Relaxed crystal structures

As (Cmce), relaxed in r2SCAN:
{"group": "Cmce", "cell": {"a": 3.647, "b": 11.403, "c": 4.743}, "sites": [["As", "8f", 0, 0.1042, 0.0738]]}

As (P-3m1), relaxed in r2SCAN:
{"group": "P-3m1", "cell": {"a": 3.587, "c": 4.924}, "sites": [["As", "2d", "1/3", "2/3", 0.1388]]}

As (Pmmn), relaxed in r2SCAN:
{"group": "Pmmn", "origin": 2, "cell": {"a": 3.723, "b": 5.82, "c": 4.406}, "sites": [["As", "4e", 0.25, 0.0355, 0.1853]]}

As (Pmma), relaxed in r2SCAN:
{"group": "Pmma", "cell": {"a": 11.536, "b": 3.696, "c": 4.571}, "sites": [["As", "4i", 0.1066, 0, -0.034], ["As", "4j", 0.1408, 0.5, 0.3247]]}

As (Pmma), relaxed in r2SCAN:
{"group": "Pmma", "cell": {"a": 23.253, "b": 3.592, "c": 5.278}, "sites": [["As", "4i", 0.0519, 0, -0.0562], ["As", "4j", 0.0734, 0.5, 0.2542], ["As", "4j", 0.1778, 0.5, 0.1557], ["As", "4i", 0.1957, 0, 0.4698]]}

As (Pmmn), relaxed in r2SCAN:
{"group": "Pmmn", "origin": 2, "cell": {"a": 3.596, "b": 17.418, "c": 5.206}, "sites": [["As", "4e", 0.25, 0.0141, 0.1575], ["As", "4e", 0.25, 0.1536, 0.0569], ["As", "4e", 0.25, 0.8224, 0.6249]]}

As (C2/m), relaxed in r2SCAN:
{"group": "C2/m", "cell": {"a": 29.811, "b": 3.634, "c": 4.808, "beta": 104.14}, "sites": [["As", "4i", 0.039, 0, -0.0507], ["As", "4i", 0.566, 0, 0.3038], ["As", "4i", 0.6501, 0, 0.3093], ["As", "4i", 0.1558, 0, -0.0347], ["As", "4i", 0.2418, 0, 0.1571]]}

As (P2/m), relaxed in r2SCAN:
{"group": "P2/m", "cell": {"a": 18.013, "b": 3.619, "c": 4.784, "beta": 96.32}, "sites": [["As", "2m", 0.0591, 0, -0.1118], ["As", "2n", 0.1134, 0.5, 0.2042], ["As", "2n", 0.2358, 0.5, 0.0085], ["As", "2m", 0.2791, 0, 0.3434], ["As", "2m", 0.417, 0, 0.3113], ["As", "2n", 0.43, 0.5, -0.036]]}

As (P2/m), relaxed in r2SCAN:
{"group": "P2/m", "cell": {"a": 24.183, "b": 3.607, "c": 4.859, "beta": 94.44}, "sites": [["As", "2m", 0.0431, 0, -0.1231], ["As", "2n", 0.0855, 0.5, 0.1755], ["As", "2n", 0.1725, 0.5, -0.0646], ["As", "2m", 0.2129, 0, 0.2405], ["As", "2m", 0.3038, 0, 0.0346], ["As", "2n", 0.3357, 0.5, 0.3601], ["As", "2n", 0.4383, 0.5, 0.3144], ["As", "2m", 0.448, 0, -0.0294]]}

As (P2/m), relaxed in PBEsol:
{"group": "P2/m", "cell": {"a": 22.186, "b": 3.793, "c": 4.002, "beta": 91.92}, "sites": [["As", "2m", 0.0556, 0, 0.0219], ["As", "2n", 0.0694, 0.5, 0.6101], ["As", "2n", 0.1838, 0.5, -0.3414], ["As", "2m", 0.1966, 0, 0.0797], ["As", "2m", 0.3091, 0, 0.1039], ["As", "2n", 0.3194, 0.5, 0.5246], ["As", "2n", 0.4325, 0.5, 0.5617], ["As", "2m", 0.4434, 0, -0.0177]]}
